Relaxed surfaces of Pd2Rh2O8K (Cmcm)

Miller indices refer to the conventional cell with roughly a = 6.1 Å, b = 10.6 Å, c = 12.3 Å. A slab's termination, or an adsorbate's site, needn't be the most stable one. Unless it was free, the lattice is the bulk crystal's, which may come from another functional.

A (001) slab with O added as an adsorbate (4 K, 33 O, 8 Pd and 8 Rh atoms, net moment 3.3 μB), relaxed in RPBE with the first 35 atoms held:
53
Lattice="6.2207 0 0 0.0053 10.7777 0 0 0 28.9231" pbc="T T F"
K 0.035 7.162 6.9
O 1.553 0.889 8.862
O 4.662 0.9 8.895
O 3.121 3.605 8.867
O 6.214 3.61 8.895
O 1.562 6.287 8.887
O 4.673 6.281 8.866
O 0.01 8.975 8.863
O 3.108 8.972 8.886
Rh 3.106 0.002 9.838
Pd 1.561 2.693 9.842
Rh 4.664 2.697 9.839
Pd 6.219 0.007 9.867
Rh 0.004 5.38 9.883
Pd 3.113 5.383 9.88
Rh 1.567 8.087 9.883
Pd 4.666 8.085 9.877
O 3.123 1.787 10.799
O 6.215 1.806 10.849
O 0.019 7.179 10.831
O 1.574 9.883 10.847
O 1.553 4.483 10.871
O 4.668 4.479 10.855
O 3.111 7.199 10.884
O 4.648 9.884 10.862
K 6.187 3.613 13.211
K 3.08 9.002 13.212
O 6.218 1.81 15.539
O 3.126 1.791 15.592
O 1.535 4.496 15.561
O 4.682 4.495 15.576
O 0.016 7.176 15.624
O 3.107 7.195 15.574
O 1.56 9.868 15.568
O 4.666 9.872 15.552
Pd 1.556 2.697 16.537
Rh 4.675 2.718 16.562
Pd 3.111 5.397 16.554
Rh 6.22 5.395 16.585
Rh 1.554 8.084 16.582
Pd 4.673 8.08 16.582
Rh 3.101 10.758 16.561
Pd 6.225 10.769 16.558
O 1.555 0.889 17.549
O 0.007 3.597 17.541
O 1.556 6.29 17.522
O 3.095 8.986 17.522
O 4.639 0.925 17.626
O 3.112 3.598 17.559
O 4.665 6.277 17.559
O 0.014 8.982 17.558
O 4.628 0.972 19.003
K 2.236 2.139 19.763

A (001) slab with O added as an adsorbate (4 K, 33 O, 8 Pd and 8 Rh atoms, net moment 3.3 μB), relaxed in RPBE with the first 35 atoms held:
53
Lattice="6.2207 0 0 0.0053 10.7777 0 0 0 28.9231" pbc="T T F"
K 0.035 7.162 6.9
O 1.553 0.889 8.862
O 4.662 0.9 8.895
O 3.121 3.605 8.867
O 6.214 3.61 8.895
O 1.562 6.287 8.887
O 4.673 6.281 8.866
O 0.01 8.975 8.863
O 3.108 8.972 8.886
Rh 3.106 0.002 9.838
Pd 1.561 2.693 9.842
Rh 4.664 2.697 9.839
Pd 6.219 0.007 9.867
Rh 0.004 5.38 9.883
Pd 3.113 5.383 9.88
Rh 1.567 8.087 9.883
Pd 4.666 8.085 9.877
O 3.123 1.787 10.799
O 6.215 1.806 10.849
O 0.019 7.179 10.831
O 1.574 9.883 10.847
O 1.553 4.483 10.871
O 4.668 4.479 10.855
O 3.111 7.199 10.884
O 4.648 9.884 10.862
K 6.187 3.613 13.211
K 3.08 9.002 13.212
O 6.218 1.81 15.539
O 3.126 1.791 15.592
O 1.535 4.496 15.561
O 4.682 4.495 15.576
O 0.016 7.176 15.624
O 3.107 7.195 15.574
O 1.56 9.868 15.568
O 4.666 9.872 15.552
Rh 4.657 2.681 16.542
Pd 0.008 10.774 16.546
Rh 3.114 10.774 16.549
Pd 1.556 2.687 16.567
Pd 3.114 5.396 16.556
Rh 6.223 5.416 16.602
Rh 1.555 8.09 16.586
Pd 4.673 8.087 16.579
O 4.659 0.89 17.532
O 1.56 6.302 17.531
O 3.105 9 17.51
O 1.569 0.882 17.555
O 3.12 3.587 17.555
O 4.665 6.293 17.564
O 0.011 8.996 17.554
O 6.18 3.579 17.659
O 6.161 3.468 19.025
K 3.677 2.208 19.73

A (001) slab (4 K, 32 O, 8 Pd and 8 Rh atoms, net moment 3.5 μB), relaxed in RPBE with the first 35 atoms held:
52
Lattice="6.2207 0 0 0.0053 10.7777 0 0 0 28.9231" pbc="T T F"
K 0.035 7.162 6.9
O 1.553 0.889 8.862
O 4.662 0.9 8.895
O 3.121 3.605 8.867
O 6.214 3.61 8.895
O 1.562 6.287 8.887
O 4.673 6.281 8.866
O 0.01 8.975 8.863
O 3.108 8.972 8.886
Rh 3.106 0.002 9.838
Pd 1.561 2.693 9.842
Rh 4.664 2.697 9.839
Pd 6.219 0.007 9.867
Rh 0.004 5.38 9.883
Pd 3.113 5.383 9.88
Rh 1.567 8.087 9.883
Pd 4.666 8.085 9.877
O 3.123 1.787 10.799
O 6.215 1.806 10.849
O 0.019 7.179 10.831
O 1.574 9.883 10.847
O 1.553 4.483 10.871
O 4.668 4.479 10.855
O 3.111 7.199 10.884
O 4.648 9.884 10.862
K 6.187 3.613 13.211
K 3.08 9.002 13.212
O 6.218 1.81 15.539
O 3.126 1.791 15.592
O 1.535 4.496 15.561
O 4.682 4.495 15.576
O 0.016 7.176 15.624
O 3.107 7.195 15.574
O 1.56 9.868 15.568
O 4.666 9.872 15.552
Pd 1.553 2.696 16.546
Rh 4.675 2.698 16.54
Pd 0.006 10.772 16.543
Rh 3.117 10.768 16.54
Pd 3.111 5.396 16.555
Rh 6.219 5.391 16.585
Rh 1.556 8.086 16.584
Pd 4.674 8.082 16.581
O 4.668 0.898 17.536
O 6.215 3.583 17.538
O 1.553 6.289 17.528
O 3.107 8.999 17.529
O 1.559 0.892 17.557
O 3.117 3.587 17.561
O 4.665 6.278 17.561
O 0.013 8.995 17.557
K 3.144 1.772 19.522

A (001) slab with Cl added as an adsorbate (1 Cl, 4 K, 32 O, 8 Pd and 8 Rh atoms, net moment 4.2 μB), relaxed in RPBE with the first 35 atoms held:
53
Lattice="6.2207 0 0 0.0053 10.7777 0 0 0 28.9231" pbc="T T F"
K 0.035 7.162 6.9
O 1.553 0.889 8.862
O 4.662 0.9 8.895
O 3.121 3.605 8.867
O 6.214 3.61 8.895
O 1.562 6.287 8.887
O 4.673 6.281 8.866
O 0.01 8.975 8.863
O 3.108 8.972 8.886
Rh 3.106 0.002 9.838
Pd 1.561 2.693 9.842
Rh 4.664 2.697 9.839
Pd 6.219 0.007 9.867
Rh 0.004 5.38 9.883
Pd 3.113 5.383 9.88
Rh 1.567 8.087 9.883
Pd 4.666 8.085 9.877
O 3.123 1.787 10.799
O 6.215 1.806 10.849
O 0.019 7.179 10.831
O 1.574 9.883 10.847
O 1.553 4.483 10.871
O 4.668 4.479 10.855
O 3.111 7.199 10.884
O 4.648 9.884 10.862
K 6.187 3.613 13.211
K 3.08 9.002 13.212
O 6.218 1.81 15.539
O 3.126 1.791 15.592
O 1.535 4.496 15.561
O 4.682 4.495 15.576
O 0.016 7.176 15.624
O 3.107 7.195 15.574
O 1.56 9.868 15.568
O 4.666 9.872 15.552
Pd 0 0.001 16.538
Pd 3.112 5.39 16.543
Rh 3.107 0.002 16.561
Pd 1.558 2.691 16.554
Rh 4.665 2.696 16.564
Rh 6.218 5.391 16.582
Rh 1.555 8.087 16.582
Pd 4.672 8.083 16.575
O 1.557 0.891 17.525
O 4.658 0.904 17.487
O 3.111 3.6 17.549
O 6.21 3.594 17.5
O 1.562 6.281 17.539
O 4.659 6.275 17.548
O 0.013 8.994 17.539
O 3.098 8.999 17.502
K 2.425 4.847 20.353
Cl 5.537 4.819 21.04
